Relaxed surfaces of FeWN2 (P63/mmc)

Miller indices refer to the conventional cell with roughly a = 2.9 Å, c = 10.9 Å. A slab's termination, or an adsorbate's site, needn't be the most stable one. Unless it was free, the lattice is the bulk crystal's, which may come from another functional.

A (0001) slab with H added as an adsorbate (16 Fe, 1 H, 32 N and 16 W atoms, net moment 0.3 μB), relaxed in r2SCAN with the first 36 atoms held:
65
Lattice="5.7398 4.9708 0 -5.7398 4.9708 0 0 0 25.7507" pbc="T T F"
Fe -2.87 4.818 6.368
Fe 0 4.818 6.368
Fe 2.87 4.818 6.368
Fe 0 9.789 6.368
N -2.87 3.347 7.602
N 0 3.347 7.602
N 2.87 3.347 7.602
N -4.305 5.762 7.59
N -1.435 5.762 7.59
N 1.435 5.762 7.59
N 4.305 5.762 7.59
N 0 8.318 7.602
W -1.435 2.492 8.811
W 1.435 2.492 8.811
W -1.435 7.463 8.811
W 1.435 7.463 8.811
W 0 0.002 8.926
W -2.87 4.973 8.926
W 0 4.973 8.926
W 2.87 4.973 8.926
N -2.87 3.301 10.174
N 0 3.301 10.174
N 2.87 3.301 10.174
N -4.305 5.814 10.195
N -1.435 5.814 10.195
N 1.435 5.814 10.195
N 4.305 5.814 10.195
N 0 8.272 10.174
Fe -1.435 2.474 11.592
Fe 1.435 2.474 11.592
Fe -1.435 7.445 11.592
Fe 1.435 7.445 11.592
Fe 0 0.011 11.659
Fe -2.87 4.982 11.659
Fe 0 4.982 11.659
Fe 2.87 4.982 11.659
N -2.87 6.619 13.043
N 2.87 6.611 13.05
N 0.003 1.643 13.057
N -4.309 4.154 13.066
N -1.431 4.154 13.066
N 1.436 4.154 13.075
N 4.304 4.154 13.075
N -0.003 6.614 13.057
W -1.434 2.484 14.316
W 1.435 2.485 14.329
W -1.435 7.456 14.329
W 1.434 7.455 14.316
W -2.87 4.965 14.422
W -0.001 4.965 14.436
W 2.87 4.962 14.435
W 0.001 9.936 14.436
N -4.301 4.108 15.64
N -1.439 4.108 15.64
N 1.43 4.107 15.644
N 4.31 4.107 15.644
N -2.87 6.65 15.616
N -0.005 1.7 15.671
N 0.005 6.67 15.671
N 2.87 6.661 15.652
Fe -1.425 2.619 16.857
Fe 1.494 2.669 16.935
Fe -1.494 7.639 16.935
Fe 1.425 7.59 16.857
H 2.87 2.772 18.085

A (0001) slab with S added as an adsorbate (16 Fe, 32 N, 1 S and 16 W atoms), relaxed in r2SCAN with the first 36 atoms held:
65
Lattice="5.7398 4.9708 0 -5.7398 4.9708 0 0 0 25.7507" pbc="T T F"
Fe -2.87 4.818 6.368
Fe 0 4.818 6.368
Fe 2.87 4.818 6.368
Fe 0 9.789 6.368
N -2.87 3.347 7.602
N 0 3.347 7.602
N 2.87 3.347 7.602
N -4.305 5.762 7.59
N -1.435 5.762 7.59
N 1.435 5.762 7.59
N 4.305 5.762 7.59
N 0 8.318 7.602
W -1.435 2.492 8.811
W 1.435 2.492 8.811
W -1.435 7.463 8.811
W 1.435 7.463 8.811
W 0 0.002 8.926
W -2.87 4.973 8.926
W 0 4.973 8.926
W 2.87 4.973 8.926
N -2.87 3.301 10.174
N 0 3.301 10.174
N 2.87 3.301 10.174
N -4.305 5.814 10.195
N -1.435 5.814 10.195
N 1.435 5.814 10.195
N 4.305 5.814 10.195
N 0 8.272 10.174
Fe -1.435 2.474 11.592
Fe 1.435 2.474 11.592
Fe -1.435 7.445 11.592
Fe 1.435 7.445 11.592
Fe 0 0.011 11.659
Fe -2.87 4.982 11.659
Fe 0 4.982 11.659
Fe 2.87 4.982 11.659
N 0.001 1.64 13.044
N -2.87 6.618 13.031
N -0.001 6.61 13.044
N 2.87 6.608 13.039
N -4.308 4.154 13.055
N -1.432 4.154 13.055
N 1.435 4.151 13.06
N 4.305 4.151 13.06
W -1.435 2.482 14.308
W 1.435 2.484 14.324
W -1.435 7.455 14.324
W 1.435 7.453 14.308
W -2.87 4.967 14.416
W 0.002 4.963 14.427
W 2.87 4.956 14.43
W -0.002 9.933 14.427
N -4.302 4.107 15.631
N -1.438 4.107 15.631
N 1.433 4.103 15.628
N 4.307 4.103 15.628
N -2.87 6.654 15.604
N 2.87 6.663 15.648
N -0.01 1.697 15.656
N 0.01 6.668 15.656
Fe -1.431 2.634 16.863
Fe 1.431 7.605 16.863
Fe 1.429 2.647 16.963
Fe -1.429 7.618 16.963
S 2.87 2.795 18.658

A (0001) slab (16 Fe, 32 N and 16 W atoms, net moment 0.3 μB), relaxed in r2SCAN with the first 36 atoms held:
64
Lattice="5.7398 4.9708 0 -5.7398 4.9708 0 0 0 25.7507" pbc="T T F"
Fe -2.87 4.818 6.368
Fe 0 4.818 6.368
Fe 2.87 4.818 6.368
Fe 0 9.789 6.368
N -2.87 3.347 7.602
N 0 3.347 7.602
N 2.87 3.347 7.602
N -4.305 5.762 7.59
N -1.435 5.762 7.59
N 1.435 5.762 7.59
N 4.305 5.762 7.59
N 0 8.318 7.602
W -1.435 2.492 8.811
W 1.435 2.492 8.811
W -1.435 7.463 8.811
W 1.435 7.463 8.811
W 0 0.002 8.926
W -2.87 4.973 8.926
W 0 4.973 8.926
W 2.87 4.973 8.926
N -2.87 3.301 10.174
N 0 3.301 10.174
N 2.87 3.301 10.174
N -4.305 5.814 10.195
N -1.435 5.814 10.195
N 1.435 5.814 10.195
N 4.305 5.814 10.195
N 0 8.272 10.174
Fe -1.435 2.474 11.592
Fe 1.435 2.474 11.592
Fe -1.435 7.445 11.592
Fe 1.435 7.445 11.592
Fe 0 0.011 11.659
Fe -2.87 4.982 11.659
Fe 0 4.982 11.659
Fe 2.87 4.982 11.659
N 0 1.642 13.056
N -4.305 4.155 13.076
N -1.435 4.155 13.076
N 1.435 4.155 13.077
N 4.305 4.155 13.077
N -2.87 6.613 13.056
N 0 6.613 13.056
N 2.87 6.613 13.056
W -1.435 2.483 14.325
W 1.435 2.483 14.325
W -1.435 7.454 14.325
W 1.435 7.454 14.325
W -2.87 4.964 14.439
W 0 4.964 14.44
W 2.87 4.964 14.44
W 0 9.934 14.44
N -4.305 4.109 15.648
N -1.435 4.109 15.648
N 1.435 4.109 15.648
N 4.305 4.109 15.648
N 0 1.695 15.662
N -2.87 6.666 15.661
N 0 6.665 15.662
N 2.87 6.665 15.661
Fe -1.434 2.638 16.883
Fe 1.435 2.64 16.883
Fe -1.435 7.61 16.883
Fe 1.434 7.609 16.883
